Relaxed structures from a DFT study of an adlayer of (CH3)3CN on N-terminated ε-TaN(10-11)

They can include metastable forms and reference structures, such as a clean host or a free molecule. Learned potentials proposed many of the starting structures, and made any amorphous part.

A slab (C24H54N90Ta84), relaxed in rev-vdW-DF2 with the first 98 atoms held:
252
Lattice="14.9646 0 0 -5.2147 13.088 0 0 0 27.5" pbc="T T F"
N 11.251 1.442 6
N 1.955 3.312 6
N 7.623 5.182 6
N -1.673 7.051 6
N 3.996 8.921 6
N 9.664 10.791 6
N 0.368 12.661 6
Ta 7.607 0.112 6.553
Ta 13.276 1.981 6.553
Ta 3.98 3.851 6.553
Ta 9.648 5.721 6.553
Ta 0.352 7.59 6.553
Ta 6.02 9.46 6.553
Ta -3.276 11.33 6.553
N 3.023 0.073 6.961
Ta 1.599 1.541 6.961
N 8.692 1.943 6.961
Ta 7.267 3.411 6.961
N -0.604 3.812 6.961
Ta -2.029 5.281 6.961
N 5.064 5.682 6.961
Ta 3.64 7.15 6.961
N 10.732 7.552 6.961
Ta 9.308 9.02 6.961
N 1.436 9.422 6.961
Ta 0.012 10.89 6.961
N 7.105 11.291 6.961
Ta 5.68 12.76 6.961
Ta 4.886 1.101 7.369
Ta 10.555 2.971 7.369
Ta 1.259 4.841 7.369
Ta 6.927 6.711 7.369
Ta -2.369 8.58 7.369
Ta 3.3 10.45 7.369
Ta 8.968 12.32 7.369
N -0.182 1.239 7.922
N 5.487 3.109 7.922
N 11.155 4.979 7.922
N 1.859 6.848 7.922
N 7.527 8.718 7.922
N -1.769 10.588 7.922
N 3.9 12.457 7.922
N 6.716 0.673 8.447
N 12.385 2.542 8.447
N 3.089 4.412 8.447
N 8.757 6.282 8.447
N -0.539 8.151 8.447
N 5.129 10.021 8.447
N -4.167 11.891 8.447
Ta 8.741 1.212 9
Ta -0.555 3.081 9
Ta 5.113 4.951 9
Ta 10.782 6.821 9
Ta 1.486 8.69 9
Ta 7.154 10.56 9
Ta -2.142 12.43 9
Ta 12.029 0.772 9.408
N 4.157 1.173 9.408
Ta 2.733 2.641 9.408
N 9.826 3.043 9.408
Ta 8.401 4.511 9.408
N 0.529 4.912 9.408
Ta -0.895 6.381 9.408
N 6.198 6.782 9.408
Ta 4.773 8.251 9.408
N -3.098 8.652 9.408
Ta 10.442 10.12 9.408
N 2.57 10.521 9.408
Ta 1.146 11.99 9.408
N 8.239 12.391 9.408
Ta 0.352 0.332 9.816
Ta 6.02 2.201 9.816
Ta 11.689 4.071 9.816
Ta 2.393 5.941 9.816
Ta 8.061 7.811 9.816
Ta -1.235 9.68 9.816
Ta 4.433 11.55 9.816
N 10.248 0.469 10.369
N 0.952 2.339 10.369
N 6.62 4.209 10.369
N 12.289 6.078 10.369
N 2.993 7.948 10.369
N 8.661 9.818 10.369
N -0.635 11.688 10.369
N 7.85 1.772 10.894
N -1.446 3.642 10.894
N 4.223 5.512 10.894
N 9.891 7.382 10.894
N 0.595 9.251 10.894
N 6.263 11.121 10.894
N -3.033 12.991 10.894
Ta 4.206 0.442 11.447
Ta 9.875 2.312 11.447
Ta 0.579 4.181 11.447
Ta 6.247 6.051 11.447
Ta -3.049 7.921 11.447
Ta 2.619 9.79 11.447
Ta 8.288 11.66 11.447
Ta 7.509 0 11.846
N 14.592 0.405 11.865
Ta 13.167 1.87 11.858
N 5.289 2.278 11.861
Ta 3.864 3.74 11.855
N 10.966 4.144 11.871
Ta 9.541 5.61 11.858
N 1.669 6.001 11.864
Ta 0.247 7.473 11.851
N 7.329 7.894 11.863
Ta 5.9 9.35 11.859
N -1.96 9.743 11.869
Ta -3.379 11.213 11.856
N 3.713 11.626 11.868
Ta 1.479 1.437 12.278
Ta 7.142 3.316 12.272
Ta 12.814 5.175 12.275
Ta 3.517 7.043 12.27
Ta 9.183 8.921 12.275
Ta -0.106 10.776 12.285
Ta 5.568 12.663 12.271
N 11.381 1.584 12.793
N 2.086 3.438 12.802
N 7.75 5.334 12.785
N -1.544 7.179 12.795
N 4.109 9.057 12.798
N 9.799 10.927 12.789
N 0.53 12.799 12.802
N 3.328 0.963 13.294
N 8.989 2.852 13.273
N -0.309 4.702 13.298
N 5.368 6.592 13.3
N 11.026 8.447 13.287
N 1.723 10.313 13.334
N 7.414 12.182 13.298
Ta 5.414 1.573 13.917
Ta 11.073 3.383 13.939
Ta 1.796 5.237 13.926
Ta 7.459 7.153 13.921
Ta -1.847 8.987 13.923
Ta 9.516 12.738 13.922
Ta 3.809 10.925 13.952
Ta 1.305 8.499 14.244
N 0.748 1.555 14.32
N 6.406 3.468 14.328
N 12.069 5.29 14.319
N 2.765 7.128 14.289
N 8.445 9.05 14.323
N -0.82 10.889 14.341
N 4.832 12.792 14.3
Ta 8.624 1.129 14.363
Ta -0.702 2.956 14.37
Ta 4.966 4.87 14.389
Ta 10.643 6.717 14.363
Ta 6.996 10.453 14.379
Ta -2.26 12.306 14.365
Ta 8.373 4.38 14.632
Ta 1.112 11.954 14.608
Ta 12.01 0.588 14.668
Ta 2.718 2.437 14.692
Ta -0.942 6.169 14.682
Ta 4.706 8.12 14.66
Ta 10.415 9.954 14.661
N 6.835 0.712 15.169
N 12.496 2.485 15.2
N 3.2 4.355 15.184
N 8.865 6.247 15.195
N -0.398 8.083 15.156
N 5.217 10.002 15.195
N -4.04 11.845 15.181
N 9.186 2.845 15.719
N 3.448 0.861 15.801
N -0.161 4.649 15.795
N 5.381 6.558 15.79
N 11.183 8.414 15.773
N 7.437 12.149 15.823
H -0.894 11.505 16.829
H 0.659 2.303 16.93
H 2.086 3.421 16.893
H 11.913 6.047 16.932
H -1.596 7.13 16.862
H 0.51 12.667 16.858
H 10.86 1.171 17.025
H 8.303 9.879 17.002
H 11.303 3.696 17.143
H 9.652 11.069 17.061
C 3.783 0.522 17.211
H 9.185 0.556 17.211
C 9.367 2.727 17.183
C 0.177 4.408 17.22
H 1.776 5.866 17.209
C 11.493 8.166 17.199
H 5.32 2.039 17.276
C 5.37 6.584 17.277
C -2.57 6.945 17.349
H -1.795 9.539 17.273
C 7.669 11.935 17.266
C -0.472 12.403 17.303
H 14.394 0.396 17.385
C 1.112 3.208 17.366
H 5.618 4.426 17.431
H 3.344 7.407 17.37
H 7.06 7.948 17.381
H 4.637 8.65 17.416
H -3.248 12.424 17.447
C 9.895 1.34 17.531
H 7.286 2.192 17.464
H 9.934 4.801 17.468
H 7.515 6.239 17.468
H 9.652 7.042 17.478
C 8.669 10.802 17.481
H 13.417 3.143 17.597
H 3.933 4.975 17.555
H 6.044 10.52 17.59
C 10.344 3.8 17.669
H 7.628 3.935 17.671
H -3.359 10.285 17.714
H 5.539 12.201 17.744
H 12.763 0.966 17.824
C 4.967 5.216 17.835
C 0.875 5.644 17.802
H 0.225 6.529 17.779
C 6.761 6.97 17.79
C 4.35 7.638 17.754
C -2.748 9.376 17.801
C 13.46 0.121 17.901
C 4.454 1.727 17.875
H 3.761 2.575 17.946
C 8.007 2.919 17.861
C 2.506 0.132 17.977
C -1.08 4.04 18.024
H -1.82 4.84 18.026
C 10.207 7.847 17.979
C 6.357 11.508 17.953
H 1.828 0.984 18.083
H 9.551 8.715 18.053
H 1.311 3.003 18.43
H -2.359 6.752 18.412
H -0.268 12.151 18.356
H 10.064 1.225 18.613
H 8.8 10.597 18.555
H 10.523 3.71 18.753
H 1.182 5.466 18.845
H 4.801 1.479 18.891
H 5.054 5.199 18.934
H 6.766 7.032 18.89
H 4.292 7.666 18.855
H -2.528 9.21 18.868
H 8.085 2.786 18.953
H 10.46 7.522 19.001
H 6.51 11.454 19.043
H -2.446 12.865 18.987
H 8.474 13.046 18.966
H -0.802 3.827 19.069

A slab (C24H54N90Ta84), relaxed in rev-vdW-DF2 with the first 98 atoms held:
252
Lattice="14.9646 0 0 -5.2147 13.088 0 0 0 27.5" pbc="T T F"
N 11.251 1.442 6
N 1.955 3.312 6
N 7.623 5.182 6
N -1.673 7.051 6
N 3.996 8.921 6
N 9.664 10.791 6
N 0.368 12.661 6
Ta 7.607 0.112 6.553
Ta 13.276 1.981 6.553
Ta 3.98 3.851 6.553
Ta 9.648 5.721 6.553
Ta 0.352 7.59 6.553
Ta 6.02 9.46 6.553
Ta -3.276 11.33 6.553
N 3.023 0.073 6.961
Ta 1.599 1.541 6.961
N 8.692 1.943 6.961
Ta 7.267 3.411 6.961
N -0.604 3.812 6.961
Ta -2.029 5.281 6.961
N 5.064 5.682 6.961
Ta 3.64 7.15 6.961
N 10.732 7.552 6.961
Ta 9.308 9.02 6.961
N 1.436 9.422 6.961
Ta 0.012 10.89 6.961
N 7.105 11.291 6.961
Ta 5.68 12.76 6.961
Ta 4.886 1.101 7.369
Ta 10.555 2.971 7.369
Ta 1.259 4.841 7.369
Ta 6.927 6.711 7.369
Ta -2.369 8.58 7.369
Ta 3.3 10.45 7.369
Ta 8.968 12.32 7.369
N -0.182 1.239 7.922
N 5.487 3.109 7.922
N 11.155 4.979 7.922
N 1.859 6.848 7.922
N 7.527 8.718 7.922
N -1.769 10.588 7.922
N 3.9 12.457 7.922
N 6.716 0.673 8.447
N 12.385 2.542 8.447
N 3.089 4.412 8.447
N 8.757 6.282 8.447
N -0.539 8.151 8.447
N 5.129 10.021 8.447
N -4.167 11.891 8.447
Ta 8.741 1.212 9
Ta -0.555 3.081 9
Ta 5.113 4.951 9
Ta 10.782 6.821 9
Ta 1.486 8.69 9
Ta 7.154 10.56 9
Ta -2.142 12.43 9
Ta 12.029 0.772 9.408
N 4.157 1.173 9.408
Ta 2.733 2.641 9.408
N 9.826 3.043 9.408
Ta 8.401 4.511 9.408
N 0.529 4.912 9.408
Ta -0.895 6.381 9.408
N 6.198 6.782 9.408
Ta 4.773 8.251 9.408
N -3.098 8.652 9.408
Ta 10.442 10.12 9.408
N 2.57 10.521 9.408
Ta 1.146 11.99 9.408
N 8.239 12.391 9.408
Ta 0.352 0.332 9.816
Ta 6.02 2.201 9.816
Ta 11.689 4.071 9.816
Ta 2.393 5.941 9.816
Ta 8.061 7.811 9.816
Ta -1.235 9.68 9.816
Ta 4.433 11.55 9.816
N 10.248 0.469 10.369
N 0.952 2.339 10.369
N 6.62 4.209 10.369
N 12.289 6.078 10.369
N 2.993 7.948 10.369
N 8.661 9.818 10.369
N -0.635 11.688 10.369
N 7.85 1.772 10.894
N -1.446 3.642 10.894
N 4.223 5.512 10.894
N 9.891 7.382 10.894
N 0.595 9.251 10.894
N 6.263 11.121 10.894
N -3.033 12.991 10.894
Ta 4.206 0.442 11.447
Ta 9.875 2.312 11.447
Ta 0.579 4.181 11.447
Ta 6.247 6.051 11.447
Ta -3.049 7.921 11.447
Ta 2.619 9.79 11.447
Ta 8.288 11.66 11.447
Ta 7.509 0 11.846
N 14.592 0.405 11.865
Ta 13.167 1.87 11.858
N 5.289 2.278 11.861
Ta 3.864 3.74 11.855
N 10.966 4.144 11.871
Ta 9.541 5.61 11.858
N 1.669 6.001 11.864
Ta 0.247 7.473 11.851
N 7.329 7.894 11.863
Ta 5.9 9.35 11.859
N -1.96 9.742 11.869
Ta -3.379 11.213 11.856
N 3.713 11.626 11.868
Ta 1.48 1.437 12.278
Ta 7.142 3.316 12.272
Ta 12.814 5.175 12.275
Ta 3.517 7.043 12.27
Ta 9.183 8.921 12.275
Ta -0.106 10.776 12.285
Ta 5.568 12.663 12.271
N 11.381 1.584 12.792
N 2.086 3.438 12.802
N 7.75 5.334 12.785
N -1.544 7.179 12.795
N 4.109 9.057 12.798
N 9.799 10.927 12.788
N 0.53 12.799 12.801
N 3.328 0.963 13.295
N 8.989 2.852 13.273
N -0.309 4.702 13.298
N 5.368 6.591 13.3
N 11.026 8.447 13.287
N 1.723 10.313 13.334
N 7.414 12.182 13.299
Ta 5.414 1.573 13.916
Ta 11.074 3.383 13.938
Ta 1.796 5.237 13.926
Ta 7.459 7.153 13.921
Ta -1.847 8.988 13.923
Ta 9.517 12.738 13.922
Ta 3.809 10.925 13.952
Ta 1.305 8.499 14.244
N 0.748 1.555 14.319
N 6.406 3.469 14.327
N 12.069 5.291 14.319
N 2.765 7.128 14.289
N 8.445 9.051 14.322
N -0.82 10.889 14.341
N 4.831 12.792 14.3
Ta 8.624 1.129 14.364
Ta -0.701 2.956 14.371
Ta 4.965 4.87 14.39
Ta 10.643 6.717 14.364
Ta 6.995 10.453 14.38
Ta -2.26 12.306 14.365
Ta 8.374 4.379 14.633
Ta 1.112 11.955 14.608
Ta 12.008 0.588 14.669
Ta 2.718 2.437 14.692
Ta -0.943 6.169 14.682
Ta 4.706 8.12 14.66
Ta 10.415 9.954 14.662
N 6.833 0.712 15.169
N 12.496 2.485 15.199
N 3.199 4.354 15.184
N 8.865 6.247 15.195
N -0.399 8.083 15.157
N 5.215 10.002 15.195
N -4.041 11.845 15.181
N 9.177 2.843 15.723
N 3.444 0.861 15.803
N -0.164 4.649 15.796
N 5.376 6.558 15.793
N 11.177 8.414 15.775
N 7.43 12.15 15.826
H -0.898 11.506 16.832
H 0.653 2.303 16.933
H 2.08 3.42 16.894
H 11.903 6.047 16.936
H -1.605 7.129 16.861
H 0.505 12.669 16.864
H 10.858 1.174 17.025
H 8.293 9.878 17.008
H 11.291 3.7 17.146
H 9.641 11.069 17.067
C 3.777 0.524 17.213
H 9.185 0.553 17.209
C 9.359 2.724 17.186
C 0.171 4.408 17.221
H 1.772 5.865 17.216
C 11.486 8.167 17.202
H 5.314 2.041 17.279
C 5.362 6.585 17.278
H -1.802 9.539 17.277
C 7.658 11.935 17.27
C -0.478 12.405 17.308
H 14.383 0.395 17.395
C 1.107 3.208 17.368
H 5.611 4.428 17.435
C -2.579 6.945 17.351
H 3.337 7.409 17.367
H 7.053 7.948 17.382
H 4.63 8.651 17.416
H -3.253 12.424 17.45
C 9.892 1.338 17.531
H 7.281 2.179 17.471
H 9.918 4.799 17.474
H 7.507 6.239 17.475
H 9.639 7.051 17.475
C 8.658 10.802 17.486
H 13.409 3.145 17.594
H 3.926 4.975 17.557
H 6.035 10.518 17.59
C 10.333 3.799 17.673
H 7.615 3.923 17.679
H -3.366 10.286 17.715
H 5.526 12.199 17.741
H 12.751 0.966 17.828
C 4.959 5.218 17.838
C 0.868 5.645 17.805
H 0.219 6.53 17.779
C 6.753 6.971 17.793
C 4.342 7.64 17.753
C -2.756 9.377 17.804
C 13.447 0.12 17.907
C 4.448 1.729 17.877
H 3.755 2.577 17.948
C 7.999 2.909 17.867
C 2.499 0.134 17.979
C -1.087 4.041 18.023
H -1.827 4.841 18.026
C 10.199 7.849 17.982
C 6.345 11.507 17.953
H 1.821 0.985 18.082
H 9.548 8.72 18.065
H 1.305 3.004 18.432
H -2.364 6.753 18.414
H -0.276 12.152 18.361
H 10.061 1.221 18.613
H 8.788 10.599 18.561
H 10.513 3.709 18.757
H 1.171 5.467 18.85
H 4.795 1.482 18.894
H 5.045 5.201 18.937
H 6.756 7.037 18.893
H 4.282 7.669 18.854
H -2.538 9.212 18.871
H 8.081 2.774 18.958
H 10.453 7.514 19
H 6.494 11.454 19.044
H -2.453 12.869 18.99
H 8.457 13.046 18.973
H -0.81 3.825 19.068

A slab (C24H54N90Ta84), relaxed in rev-vdW-DF2 with the first 98 atoms held:
252
Lattice="14.9646 0 0 -5.2147 13.088 0 0 0 27.5" pbc="T T F"
N 11.251 1.442 6
N 1.955 3.312 6
N 7.623 5.182 6
N -1.673 7.051 6
N 3.996 8.921 6
N 9.664 10.791 6
N 0.368 12.661 6
Ta 7.607 0.112 6.553
Ta 13.276 1.981 6.553
Ta 3.98 3.851 6.553
Ta 9.648 5.721 6.553
Ta 0.352 7.59 6.553
Ta 6.02 9.46 6.553
Ta -3.276 11.33 6.553
N 3.023 0.073 6.961
Ta 1.599 1.541 6.961
N 8.692 1.943 6.961
Ta 7.267 3.411 6.961
N -0.604 3.812 6.961
Ta -2.029 5.281 6.961
N 5.064 5.682 6.961
Ta 3.64 7.15 6.961
N 10.732 7.552 6.961
Ta 9.308 9.02 6.961
N 1.436 9.422 6.961
Ta 0.012 10.89 6.961
N 7.105 11.291 6.961
Ta 5.68 12.76 6.961
Ta 4.886 1.101 7.369
Ta 10.555 2.971 7.369
Ta 1.259 4.841 7.369
Ta 6.927 6.711 7.369
Ta -2.369 8.58 7.369
Ta 3.3 10.45 7.369
Ta 8.968 12.32 7.369
N -0.182 1.239 7.922
N 5.487 3.109 7.922
N 11.155 4.979 7.922
N 1.859 6.848 7.922
N 7.527 8.718 7.922
N -1.769 10.588 7.922
N 3.9 12.457 7.922
N 6.716 0.673 8.447
N 12.385 2.542 8.447
N 3.089 4.412 8.447
N 8.757 6.282 8.447
N -0.539 8.151 8.447
N 5.129 10.021 8.447
N -4.167 11.891 8.447
Ta 8.741 1.212 9
Ta -0.555 3.081 9
Ta 5.113 4.951 9
Ta 10.782 6.821 9
Ta 1.486 8.69 9
Ta 7.154 10.56 9
Ta -2.142 12.43 9
Ta 12.029 0.772 9.408
N 4.157 1.173 9.408
Ta 2.733 2.641 9.408
N 9.826 3.043 9.408
Ta 8.401 4.511 9.408
N 0.529 4.912 9.408
Ta -0.895 6.381 9.408
N 6.198 6.782 9.408
Ta 4.773 8.251 9.408
N -3.098 8.652 9.408
Ta 10.442 10.12 9.408
N 2.57 10.521 9.408
Ta 1.146 11.99 9.408
N 8.239 12.391 9.408
Ta 0.352 0.332 9.816
Ta 6.02 2.201 9.816
Ta 11.689 4.071 9.816
Ta 2.393 5.941 9.816
Ta 8.061 7.811 9.816
Ta -1.235 9.68 9.816
Ta 4.433 11.55 9.816
N 10.248 0.469 10.369
N 0.952 2.339 10.369
N 6.62 4.209 10.369
N 12.289 6.078 10.369
N 2.993 7.948 10.369
N 8.661 9.818 10.369
N -0.635 11.688 10.369
N 7.85 1.772 10.894
N -1.446 3.642 10.894
N 4.223 5.512 10.894
N 9.891 7.382 10.894
N 0.595 9.251 10.894
N 6.263 11.121 10.894
N -3.033 12.991 10.894
Ta 4.206 0.442 11.447
Ta 9.875 2.312 11.447
Ta 0.579 4.181 11.447
Ta 6.247 6.051 11.447
Ta -3.049 7.921 11.447
Ta 2.619 9.79 11.447
Ta 8.288 11.66 11.447
Ta 7.507 0 11.844
N 14.596 0.401 11.87
Ta 13.174 1.869 11.854
N 5.29 2.28 11.862
Ta 3.864 3.741 11.856
N 10.963 4.149 11.864
Ta 9.536 5.611 11.86
N 1.671 6.001 11.865
Ta 0.249 7.473 11.851
N 7.33 7.891 11.865
Ta 5.901 9.349 11.86
N -1.963 9.744 11.867
Ta -3.383 11.214 11.858
N 3.71 11.626 11.867
Ta 1.479 1.433 12.278
Ta 7.146 3.316 12.28
Ta 12.815 5.179 12.273
Ta 3.519 7.043 12.272
Ta 9.183 8.919 12.277
Ta -0.108 10.776 12.282
Ta 5.564 12.663 12.266
N 11.384 1.586 12.777
N 2.086 3.436 12.805
N 7.75 5.328 12.796
N -1.542 7.182 12.791
N 4.111 9.06 12.799
N 9.795 10.927 12.794
N 0.526 12.799 12.798
N 3.321 0.959 13.29
N 9.003 2.848 13.295
N -0.306 4.707 13.294
N 5.37 6.594 13.306
N 11.03 8.441 13.292
N 1.723 10.313 13.332
N 7.403 12.185 13.281
Ta 5.403 1.572 13.916
Ta 11.093 3.401 13.918
Ta 1.793 5.236 13.929
Ta 7.464 7.146 13.927
Ta -1.843 8.992 13.919
Ta 9.5 12.728 13.934
Ta 3.811 10.93 13.952
Ta 1.306 8.501 14.245
N 0.749 1.545 14.325
N 6.394 3.464 14.321
N 12.077 5.303 14.319
N 2.762 7.129 14.287
N 8.445 9.049 14.323
N -0.822 10.893 14.338
N 4.838 12.796 14.308
Ta 8.615 1.123 14.377
Ta -0.684 2.964 14.365
Ta 4.962 4.872 14.391
Ta 10.636 6.712 14.372
Ta 7.005 10.461 14.376
Ta -2.271 12.302 14.366
Ta 12.004 0.619 14.633
Ta 1.109 11.949 14.604
Ta 2.718 2.438 14.689
Ta 8.382 4.352 14.665
Ta -0.939 6.179 14.677
Ta 4.705 8.128 14.661
Ta 10.419 9.944 14.666
N 6.811 0.706 15.154
N 12.507 2.501 15.178
N 3.197 4.35 15.187
N 8.856 6.237 15.204
N -0.401 8.087 15.161
N 5.232 10.016 15.198
N -4.044 11.831 15.195
N 7.564 12.196 15.749
N 3.51 0.856 15.778
N 9.026 2.781 15.807
N -0.151 4.659 15.788
N 5.341 6.564 15.8
N 11.126 8.396 15.792
H -0.877 11.488 16.831
H 0.577 12.592 16.827
H 2.079 3.426 16.921
H -1.662 7.17 16.936
H 0.65 2.313 16.955
H 11.874 6.06 16.977
H 9.433 10.679 17.031
H 9.243 0.426 17.119
H 7.825 9.887 17.149
H 14.845 0.087 17.19
C 3.887 0.533 17.183
H 5.503 1.976 17.191
C 0.166 4.422 17.219
H 1.763 5.88 17.234
C 11.394 8.163 17.228
C 7.774 12.057 17.206
H 11.268 2.197 17.321
C 9.12 2.612 17.28
C 5.27 6.644 17.283
H 3.235 7.462 17.277
H 4.526 8.713 17.332
H -1.948 9.596 17.337
C -0.415 12.379 17.282
C 1.1 3.221 17.386
H 10.855 3.911 17.431
C -2.64 6.97 17.408
H 6.897 8.065 17.428
H 7.629 1.042 17.531
H 13.398 1.081 17.525
H 13.348 3.218 17.515
H 5.535 4.504 17.538
H 7.419 6.376 17.498
H 9.661 6.889 17.534
C 8.441 10.724 17.515
H 5.72 11.365 17.464
H -3.146 12.47 17.522
H 7.157 3.472 17.594
H 3.841 5.03 17.564
C 13.878 0.11 17.713
C 8.703 1.194 17.698
H 8.502 4.648 17.727
C 4.227 7.708 17.686
H 11.18 0.011 17.808
C 4.618 1.731 17.798
H 3.961 2.611 17.827
C 10.547 2.903 17.752
C 0.85 5.661 17.808
H 0.199 6.545 17.765
C 6.637 7.072 17.822
C -2.904 9.398 17.847
H -3.541 10.288 17.75
C 4.857 5.297 17.88
H 9.341 8.594 17.868
C 6.409 12.1 17.909
C 2.626 0.201 17.998
C 8.183 3.619 17.955
C -1.112 4.065 17.995
H -1.816 4.896 18.033
C 10.09 7.806 17.96
H 1.962 1.066 18.073
H -0.205 12.139 18.336
H 1.285 3.027 18.454
H -2.454 6.781 18.477
H 8.594 10.588 18.598
H 14.06 0.017 18.796
H 8.925 1.023 18.764
H 4.948 1.511 18.826
H 4.131 7.772 18.783
H 10.605 2.848 18.851
H 1.134 5.49 18.859
H 6.628 7.123 18.923
H -2.697 9.236 18.918
H -0.855 3.786 19.029
H 4.895 5.327 18.982
H 10.295 7.641 19.03
H 6.52 11.885 18.984
H -2.308 12.982 19.018
H 8.181 3.499 19.052
